Relaxed crystal structures

GdScO3 (P63cm), relaxed in r2SCANh:
{"group": "P6_3cm", "cell": {"a": 6.23, "c": 12.246}, "sites": [["Gd", "2a", 0, 0, 0], ["Gd", "4b", "1/3", "2/3", 0.0389], ["Sc", "6c", 0.3338, 0, 0.273], ["O", "2a", 0, 0, 0.2969], ["O", "4b", "1/3", "2/3", 0.2545], ["O", "6c", 0.3082, 0, 0.107], ["O", "6c", 0.3584, 0, 0.4382]]}
